Relaxed structures from a DFT study of C2H4 adsorbed on bare TiN(100)

They can include metastable forms and reference structures, such as a clean host or a free molecule. Learned potentials proposed many of the starting structures, and made any amorphous part.

A slab (C2H4N52Ti52), relaxed in r2SCAN+rVV10 with the first 52 atoms held:
110
Lattice="10.77 0 0 0 10.77 0 0 0 27" pbc="T T F"
N 0 0 5
Ti 2.071 0.414 5
N 4.142 0.828 5
Ti 6.213 1.243 5
N 8.285 1.657 5
Ti 10.356 2.071 5
N 1.657 2.485 5
Ti 3.728 2.9 5
N 5.799 3.314 5
Ti 7.87 3.728 5
N 9.941 4.142 5
Ti 1.243 4.557 5
N 3.314 4.971 5
Ti 5.385 5.385 5
N 7.456 5.799 5
Ti 9.527 6.213 5
N 0.828 6.628 5
Ti 2.9 7.042 5
N 4.971 7.456 5
Ti 7.042 7.87 5
N 9.113 8.285 5
Ti 0.414 8.699 5
N 2.485 9.113 5
Ti 4.557 9.527 5
N 6.628 9.941 5
Ti 8.699 10.356 5
Ti 0 0 7.112
N 2.071 0.414 7.112
Ti 4.142 0.828 7.112
N 6.213 1.243 7.112
Ti 8.285 1.657 7.112
N 10.356 2.071 7.112
Ti 1.657 2.485 7.112
N 3.728 2.9 7.112
Ti 5.799 3.314 7.112
N 7.87 3.728 7.112
Ti 9.941 4.142 7.112
N 1.243 4.557 7.112
Ti 3.314 4.971 7.112
N 5.385 5.385 7.112
Ti 7.456 5.799 7.112
N 9.527 6.213 7.112
Ti 0.828 6.628 7.112
N 2.9 7.042 7.112
Ti 4.971 7.456 7.112
N 7.042 7.87 7.112
Ti 9.113 8.285 7.112
N 0.414 8.699 7.112
Ti 2.485 9.113 7.112
N 4.557 9.527 7.112
Ti 6.628 9.941 7.112
N 8.699 10.356 7.112
Ti 2.073 0.413 9.218
N 4.143 0.827 9.237
Ti 6.215 1.242 9.221
N 8.286 1.654 9.24
Ti 10.355 2.068 9.22
N 1.656 2.485 9.238
Ti 3.728 2.9 9.22
N 5.8 3.314 9.238
Ti 7.871 3.731 9.22
N 9.941 4.145 9.24
Ti 1.241 4.557 9.221
N 3.313 4.972 9.237
Ti 5.384 5.386 9.218
N 7.456 5.8 9.239
Ti 9.524 6.228 9.229
N 0.826 6.628 9.239
Ti 2.896 7.042 9.215
N 4.974 7.457 9.237
Ti 7.064 7.874 9.241
N 9.113 8.284 9.244
Ti 0.392 8.695 9.241
N 2.482 9.112 9.237
Ti 4.56 9.527 9.215
N 6.63 9.941 9.239
Ti 8.702 10.341 9.229
N 0 10.768 9.239
Ti 0.004 0.006 11.227
Ti 4.141 0.828 11.228
Ti 8.285 1.659 11.229
Ti 1.657 2.488 11.228
Ti 5.799 3.311 11.228
Ti 9.941 4.139 11.229
Ti 3.315 4.971 11.228
Ti 7.452 5.792 11.227
Ti 0.833 6.624 11.227
Ti 4.969 7.457 11.225
Ti 2.487 9.112 11.225
Ti 6.623 9.945 11.227
Ti 9.113 8.284 11.325
N 2.073 0.416 11.382
N 6.212 1.244 11.383
N 10.357 2.072 11.384
N 3.728 2.899 11.382
N 7.869 3.726 11.384
N 1.244 4.555 11.383
N 5.383 5.383 11.382
N 9.529 6.204 11.38
N 2.9 7.04 11.382
N 7.016 7.864 11.364
N 0.44 8.705 11.365
N 4.556 9.528 11.382
N 8.698 10.364 11.381
C 8.453 8.164 13.942
C 9.775 8.383 13.942
H 8.042 7.162 13.979
H 10.485 7.567 13.979
H 7.743 8.98 13.982
H 10.185 9.385 13.984

A slab (C2H4N52Ti52), relaxed in r2SCAN+rVV10 with the first 52 atoms held:
110
Lattice="10.77 0 0 0 10.77 0 0 0 27" pbc="T T F"
N 0 0 5
Ti 2.071 0.414 5
N 4.142 0.828 5
Ti 6.213 1.243 5
N 8.285 1.657 5
Ti 10.356 2.071 5
N 1.657 2.485 5
Ti 3.728 2.9 5
N 5.799 3.314 5
Ti 7.87 3.728 5
N 9.941 4.142 5
Ti 1.243 4.557 5
N 3.314 4.971 5
Ti 5.385 5.385 5
N 7.456 5.799 5
Ti 9.527 6.213 5
N 0.828 6.628 5
Ti 2.9 7.042 5
N 4.971 7.456 5
Ti 7.042 7.87 5
N 9.113 8.285 5
Ti 0.414 8.699 5
N 2.485 9.113 5
Ti 4.557 9.527 5
N 6.628 9.941 5
Ti 8.699 10.356 5
Ti 0 0 7.112
N 2.071 0.414 7.112
Ti 4.142 0.828 7.112
N 6.213 1.243 7.112
Ti 8.285 1.657 7.112
N 10.356 2.071 7.112
Ti 1.657 2.485 7.112
N 3.728 2.9 7.112
Ti 5.799 3.314 7.112
N 7.87 3.728 7.112
Ti 9.941 4.142 7.112
N 1.243 4.557 7.112
Ti 3.314 4.971 7.112
N 5.385 5.385 7.112
Ti 7.456 5.799 7.112
N 9.527 6.213 7.112
Ti 0.828 6.628 7.112
N 2.9 7.042 7.112
Ti 4.971 7.456 7.112
N 7.042 7.87 7.112
Ti 9.113 8.285 7.112
N 0.414 8.699 7.112
Ti 2.485 9.113 7.112
N 4.557 9.527 7.112
Ti 6.628 9.941 7.112
N 8.699 10.356 7.112
Ti 2.072 0.413 9.218
N 4.143 0.828 9.237
Ti 6.215 1.242 9.221
N 8.286 1.654 9.24
Ti 10.355 2.068 9.22
N 1.656 2.485 9.238
Ti 3.728 2.9 9.22
N 5.8 3.314 9.238
Ti 7.871 3.732 9.22
N 9.941 4.145 9.24
Ti 1.241 4.557 9.221
N 3.313 4.972 9.237
Ti 5.384 5.386 9.219
N 7.457 5.801 9.24
Ti 9.525 6.228 9.229
N 0.826 6.628 9.239
Ti 2.896 7.042 9.215
N 4.974 7.457 9.237
Ti 7.064 7.874 9.241
N 9.113 8.284 9.244
Ti 0.392 8.695 9.241
N 2.482 9.112 9.237
Ti 4.56 9.527 9.215
N 6.63 9.941 9.239
Ti 8.701 10.341 9.229
N -0.001 10.768 9.24
Ti 0.004 0.006 11.227
Ti 4.141 0.828 11.227
Ti 8.285 1.66 11.229
Ti 1.657 2.488 11.228
Ti 5.8 3.311 11.228
Ti 9.941 4.139 11.229
Ti 3.316 4.971 11.228
Ti 7.452 5.793 11.227
Ti 0.834 6.623 11.227
Ti 4.97 7.457 11.225
Ti 2.487 9.112 11.225
Ti 6.623 9.946 11.227
Ti 9.113 8.284 11.326
N 2.073 0.416 11.382
N 6.212 1.244 11.383
N 10.357 2.072 11.384
N 3.728 2.9 11.382
N 7.87 3.727 11.384
N 1.244 4.555 11.383
N 5.383 5.383 11.382
N 9.53 6.205 11.381
N 2.9 7.04 11.382
N 7.016 7.865 11.365
N 0.44 8.704 11.365
N 4.556 9.529 11.382
N 8.696 10.364 11.381
C 8.466 8.11 13.946
C 9.761 8.453 13.946
H 8.154 7.073 13.984
H 10.547 7.709 13.985
H 7.68 8.854 13.986
H 10.073 9.49 13.986

A slab (C2H4N52Ti52), relaxed in r2SCAN+rVV10 with the first 52 atoms held:
110
Lattice="10.77 0 0 0 10.77 0 0 0 27" pbc="T T F"
N 0 0 5
Ti 2.071 0.414 5
N 4.142 0.828 5
Ti 6.213 1.243 5
N 8.285 1.657 5
Ti 10.356 2.071 5
N 1.657 2.485 5
Ti 3.728 2.9 5
N 5.799 3.314 5
Ti 7.87 3.728 5
N 9.941 4.142 5
Ti 1.243 4.557 5
N 3.314 4.971 5
Ti 5.385 5.385 5
N 7.456 5.799 5
Ti 9.527 6.213 5
N 0.828 6.628 5
Ti 2.9 7.042 5
N 4.971 7.456 5
Ti 7.042 7.87 5
N 9.113 8.285 5
Ti 0.414 8.699 5
N 2.485 9.113 5
Ti 4.557 9.527 5
N 6.628 9.941 5
Ti 8.699 10.356 5
Ti 0 0 7.112
N 2.071 0.414 7.112
Ti 4.142 0.828 7.112
N 6.213 1.243 7.112
Ti 8.285 1.657 7.112
N 10.356 2.071 7.112
Ti 1.657 2.485 7.112
N 3.728 2.9 7.112
Ti 5.799 3.314 7.112
N 7.87 3.728 7.112
Ti 9.941 4.142 7.112
N 1.243 4.557 7.112
Ti 3.314 4.971 7.112
N 5.385 5.385 7.112
Ti 7.456 5.799 7.112
N 9.527 6.213 7.112
Ti 0.828 6.628 7.112
N 2.9 7.042 7.112
Ti 4.971 7.456 7.112
N 7.042 7.87 7.112
Ti 9.113 8.285 7.112
N 0.414 8.699 7.112
Ti 2.485 9.113 7.112
N 4.557 9.527 7.112
Ti 6.628 9.941 7.112
N 8.699 10.356 7.112
N 10.768 0 9.239
Ti 2.068 0.414 9.215
N 4.146 0.83 9.237
Ti 6.235 1.247 9.241
N 8.285 1.657 9.244
Ti 10.334 2.067 9.241
N 1.654 2.484 9.237
Ti 3.731 2.9 9.215
N 5.801 3.314 9.239
Ti 7.873 3.713 9.23
N 9.941 4.141 9.24
Ti 1.244 4.556 9.218
N 3.314 4.97 9.237
Ti 5.386 5.385 9.221
N 7.457 5.797 9.24
Ti 9.527 6.21 9.22
N 0.827 6.628 9.238
Ti 2.9 7.042 9.22
N 4.972 7.456 9.238
Ti 7.042 7.874 9.22
N 9.112 8.287 9.24
Ti 0.413 8.699 9.221
N 2.485 9.114 9.237
Ti 4.556 9.528 9.218
N 6.628 9.943 9.24
Ti 8.696 10.371 9.23
Ti 4.141 0.83 11.225
Ti 1.658 2.484 11.225
Ti 5.794 3.318 11.227
Ti 9.946 4.148 11.227
Ti 3.312 4.97 11.228
Ti 7.456 5.802 11.229
Ti 0.828 6.63 11.228
Ti 4.971 7.454 11.229
Ti 9.113 8.282 11.229
Ti 2.487 9.114 11.228
Ti 6.624 9.935 11.227
Ti 0.005 10.765 11.227
Ti 8.284 1.657 11.326
N 2.072 0.413 11.382
N 6.188 1.238 11.365
N 10.381 2.076 11.365
N 3.727 2.901 11.382
N 7.867 3.737 11.38
N 1.244 4.558 11.382
N 5.383 5.387 11.383
N 9.528 6.215 11.385
N 2.9 7.042 11.382
N 7.041 7.87 11.385
N 0.416 8.697 11.383
N 4.555 9.526 11.382
N 8.703 10.348 11.381
C 7.645 1.463 13.948
C 8.923 1.864 13.948
H 7.382 0.412 13.988
H 9.743 1.158 13.988
H 6.825 2.169 13.986
H 9.185 2.915 13.984

A slab (C2H4N52Ti52), relaxed in rev-vdW-DF2 with the first 52 atoms held:
110
Lattice="10.7851 0 0 0 10.7851 0 0 0 27.0378" pbc="T T F"
N 0 0 5.007
Ti 2.074 0.415 5.007
N 4.148 0.829 5.007
Ti 6.222 1.245 5.007
N 8.297 1.659 5.007
Ti 10.37 2.074 5.007
N 1.659 2.489 5.007
Ti 3.733 2.904 5.007
N 5.807 3.319 5.007
Ti 7.881 3.733 5.007
N 9.955 4.148 5.007
Ti 1.245 4.563 5.007
N 3.319 4.978 5.007
Ti 5.393 5.393 5.007
N 7.466 5.807 5.007
Ti 9.54 6.222 5.007
N 0.829 6.637 5.007
Ti 2.904 7.052 5.007
N 4.978 7.466 5.007
Ti 7.052 7.881 5.007
N 9.126 8.297 5.007
Ti 0.415 8.711 5.007
N 2.489 9.126 5.007
Ti 4.563 9.54 5.007
N 6.637 9.955 5.007
Ti 8.711 10.37 5.007
Ti 0 0 7.122
N 2.074 0.415 7.122
Ti 4.148 0.829 7.122
N 6.222 1.245 7.122
Ti 8.297 1.659 7.122
N 10.37 2.074 7.122
Ti 1.659 2.489 7.122
N 3.733 2.904 7.122
Ti 5.807 3.319 7.122
N 7.881 3.733 7.122
Ti 9.955 4.148 7.122
N 1.245 4.563 7.122
Ti 3.319 4.978 7.122
N 5.393 5.393 7.122
Ti 7.466 5.807 7.122
N 9.54 6.222 7.122
Ti 0.829 6.637 7.122
N 2.904 7.052 7.122
Ti 4.978 7.466 7.122
N 7.052 7.881 7.122
Ti 9.126 8.297 7.122
N 0.415 8.711 7.122
Ti 2.489 9.126 7.122
N 4.563 9.54 7.122
Ti 6.637 9.955 7.122
N 8.711 10.37 7.122
Ti 2.075 0.414 9.228
Ti 6.223 1.244 9.23
Ti 10.37 2.071 9.229
Ti 3.733 2.904 9.229
Ti 7.882 3.736 9.229
Ti 1.243 4.563 9.23
Ti 5.392 5.393 9.228
Ti 9.538 6.237 9.239
Ti 2.901 7.052 9.225
Ti 7.072 7.885 9.248
Ti 0.395 8.707 9.248
Ti 4.566 9.541 9.225
Ti 8.714 10.356 9.239
N 4.149 0.829 9.251
N 8.297 1.657 9.254
N 1.658 2.489 9.252
N 5.808 3.319 9.252
N 9.955 4.151 9.254
N 3.318 4.978 9.251
N 7.467 5.809 9.252
N 0.828 6.637 9.252
N 4.981 7.468 9.251
N 9.126 8.296 9.256
N 2.486 9.125 9.251
N 6.639 9.955 9.252
N 0 10.784 9.252
Ti 0.004 0.006 11.241
Ti 4.146 0.829 11.243
Ti 8.296 1.662 11.244
Ti 1.659 2.491 11.243
Ti 5.808 3.316 11.243
Ti 9.955 4.146 11.244
Ti 3.32 4.978 11.243
Ti 7.463 5.801 11.241
Ti 0.835 6.632 11.241
Ti 4.976 7.468 11.24
Ti 2.49 9.125 11.24
Ti 6.632 9.96 11.241
Ti 9.126 8.296 11.331
N 2.075 0.416 11.396
N 6.221 1.246 11.397
N 10.371 2.075 11.398
N 3.733 2.904 11.396
N 7.881 3.733 11.398
N 1.246 4.561 11.397
N 5.391 5.391 11.396
N 9.544 6.214 11.396
N 2.904 7.05 11.396
N 7.029 7.877 11.381
N 0.437 8.715 11.38
N 4.562 9.542 11.396
N 8.707 10.378 11.396
H 8.244 7.023 14.025
H 10.605 7.817 14.025
C 8.489 8.086 13.985
C 9.765 8.512 13.984
H 7.65 8.781 14.025
H 10.011 9.575 14.024

A slab (C2H4N52Ti52), relaxed in vdW-DF2 with the first 52 atoms held:
110
Lattice="11.0371 0 0 0 11.0371 0 0 0 27.6696" pbc="T T F"
N 0 0 5.124
Ti 2.122 0.424 5.124
N 4.245 0.849 5.124
Ti 6.367 1.274 5.124
N 8.491 1.698 5.124
Ti 10.613 2.122 5.124
N 1.698 2.547 5.124
Ti 3.821 2.972 5.124
N 5.943 3.396 5.124
Ti 8.065 3.821 5.124
N 10.188 4.245 5.124
Ti 1.274 4.67 5.124
N 3.396 5.094 5.124
Ti 5.519 5.519 5.124
N 7.641 5.943 5.124
Ti 9.763 6.367 5.124
N 0.849 6.792 5.124
Ti 2.972 7.217 5.124
N 5.094 7.641 5.124
Ti 7.217 8.065 5.124
N 9.339 8.491 5.124
Ti 0.424 8.915 5.124
N 2.547 9.339 5.124
Ti 4.67 9.763 5.124
N 6.792 10.188 5.124
Ti 8.915 10.613 5.124
Ti 0 0 7.288
N 2.122 0.424 7.288
Ti 4.245 0.849 7.288
N 6.367 1.274 7.288
Ti 8.491 1.698 7.288
N 10.613 2.122 7.288
Ti 1.698 2.547 7.288
N 3.821 2.972 7.288
Ti 5.943 3.396 7.288
N 8.065 3.821 7.288
Ti 10.188 4.245 7.288
N 1.274 4.67 7.288
Ti 3.396 5.094 7.288
N 5.519 5.519 7.288
Ti 7.641 5.943 7.288
N 9.763 6.367 7.288
Ti 0.849 6.792 7.288
N 2.972 7.217 7.288
Ti 5.094 7.641 7.288
N 7.217 8.065 7.288
Ti 9.339 8.491 7.288
N 0.424 8.915 7.288
Ti 2.547 9.339 7.288
N 4.67 9.763 7.288
Ti 6.792 10.188 7.288
N 8.915 10.613 7.288
Ti 2.124 0.424 9.447
Ti 6.368 1.274 9.448
Ti 10.613 2.12 9.445
Ti 3.82 2.972 9.447
Ti 8.066 3.823 9.445
Ti 1.273 4.669 9.447
Ti 5.517 5.519 9.447
Ti 2.968 7.217 9.445
Ti 4.673 9.763 9.445
N 0 -0.001 9.479
N 4.245 0.848 9.479
N 8.491 1.696 9.48
N 1.697 2.547 9.479
N 5.944 3.396 9.479
N 10.187 4.247 9.48
N 3.396 5.095 9.479
N 7.641 5.944 9.479
Ti 9.76 6.383 9.462
N 0.848 6.792 9.479
N 5.096 7.642 9.48
Ti 7.233 8.068 9.463
N 9.339 8.49 9.481
Ti 0.408 8.913 9.463
N 2.545 9.338 9.48
N 6.793 10.188 9.479
Ti 8.918 10.598 9.462
Ti 0.005 0.007 11.513
Ti 4.242 0.849 11.514
Ti 8.492 1.7 11.513
Ti 1.698 2.551 11.514
Ti 5.943 3.392 11.514
Ti 10.187 4.244 11.514
Ti 3.399 5.094 11.514
Ti 7.636 5.936 11.513
Ti 0.856 6.787 11.511
Ti 5.093 7.641 11.513
Ti 2.549 9.339 11.513
Ti 6.785 10.193 11.511
N 9.763 6.357 11.649
N 7.205 8.06 11.647
Ti 9.339 8.49 11.576
N 0.436 8.92 11.647
N 8.915 10.624 11.649
N 2.124 0.427 11.652
N 6.367 1.274 11.653
N 10.614 2.124 11.652
N 3.821 2.972 11.652
N 8.064 3.819 11.652
N 1.274 4.669 11.653
N 5.517 5.517 11.652
N 2.972 7.216 11.653
N 4.669 9.764 11.653
C 9.931 8.185 14.543
C 8.745 8.808 14.543
H 10.006 7.105 14.557
H 7.812 8.258 14.556
H 10.864 8.735 14.555
H 8.67 9.889 14.555

A slab (C2H4N52Ti52), relaxed in RPBE with the first 52 atoms held:
110
Lattice="10.896 0 0 0 10.896 0 0 0 27.3159" pbc="T T F"
N 0 0 5.059
Ti 2.095 0.419 5.059
N 4.191 0.838 5.059
Ti 6.286 1.258 5.059
N 8.382 1.676 5.059
Ti 10.477 2.095 5.059
N 1.676 2.514 5.059
Ti 3.772 2.934 5.059
N 5.867 3.353 5.059
Ti 7.962 3.772 5.059
N 10.057 4.191 5.059
Ti 1.258 4.61 5.059
N 3.353 5.029 5.059
Ti 5.448 5.448 5.059
N 7.543 5.867 5.059
Ti 9.639 6.286 5.059
N 0.838 6.706 5.059
Ti 2.934 7.124 5.059
N 5.029 7.543 5.059
Ti 7.124 7.962 5.059
N 9.22 8.382 5.059
Ti 0.419 8.801 5.059
N 2.514 9.22 5.059
Ti 4.61 9.639 5.059
N 6.706 10.057 5.059
Ti 8.801 10.477 5.059
Ti 0 0 7.195
N 2.095 0.419 7.195
Ti 4.191 0.838 7.195
N 6.286 1.258 7.195
Ti 8.382 1.676 7.195
N 10.477 2.095 7.195
Ti 1.676 2.514 7.195
N 3.772 2.934 7.195
Ti 5.867 3.353 7.195
N 7.962 3.772 7.195
Ti 10.057 4.191 7.195
N 1.258 4.61 7.195
Ti 3.353 5.029 7.195
N 5.448 5.448 7.195
Ti 7.543 5.867 7.195
N 9.639 6.286 7.195
Ti 0.838 6.706 7.195
N 2.934 7.124 7.195
Ti 5.029 7.543 7.195
N 7.124 7.962 7.195
Ti 9.22 8.382 7.195
N 0.419 8.801 7.195
Ti 2.514 9.22 7.195
N 4.61 9.639 7.195
Ti 6.706 10.057 7.195
N 8.801 10.477 7.195
N 0 0 9.345
Ti 2.095 0.419 9.33
N 4.191 0.838 9.345
Ti 6.286 1.257 9.329
N 8.382 1.676 9.345
Ti 10.477 2.095 9.33
N 1.676 2.514 9.345
Ti 3.772 2.933 9.33
N 5.867 3.353 9.345
Ti 7.962 3.772 9.33
N 10.058 4.191 9.345
Ti 1.257 4.61 9.329
N 3.353 5.029 9.345
Ti 5.448 5.448 9.33
N 7.543 5.867 9.346
Ti 9.639 6.287 9.33
N 0.838 6.705 9.345
Ti 2.933 7.124 9.329
N 5.029 7.543 9.346
Ti 7.125 7.963 9.33
N 9.22 8.382 9.346
Ti 0.418 8.801 9.33
N 2.514 9.22 9.345
Ti 4.61 9.639 9.329
N 6.705 10.058 9.345
Ti 8.801 10.476 9.33
Ti 0 -0.001 11.352
Ti 4.191 0.838 11.352
Ti 8.382 1.676 11.351
Ti 1.676 2.514 11.352
Ti 5.867 3.353 11.352
Ti 10.058 4.191 11.352
Ti 3.353 5.029 11.352
Ti 7.543 5.867 11.352
Ti 0.838 6.706 11.352
Ti 5.029 7.543 11.352
Ti 9.22 8.382 11.354
Ti 2.514 9.22 11.351
Ti 6.706 10.058 11.351
N 2.095 0.419 11.523
N 6.286 1.257 11.523
N 10.477 2.095 11.523
N 3.772 2.933 11.523
N 7.962 3.772 11.523
N 1.257 4.61 11.523
N 5.448 5.448 11.523
N 9.639 6.286 11.522
N 2.933 7.124 11.523
N 7.124 7.963 11.522
N 0.42 8.801 11.52
N 4.61 9.639 11.523
N 8.8 10.477 11.52
H 8.06 9.485 15.987
H 10.415 10.283 16.01
C 8.898 8.797 16.113
C 10.165 9.226 16.125
H 8.648 7.741 16.228
H 0.107 8.538 16.251
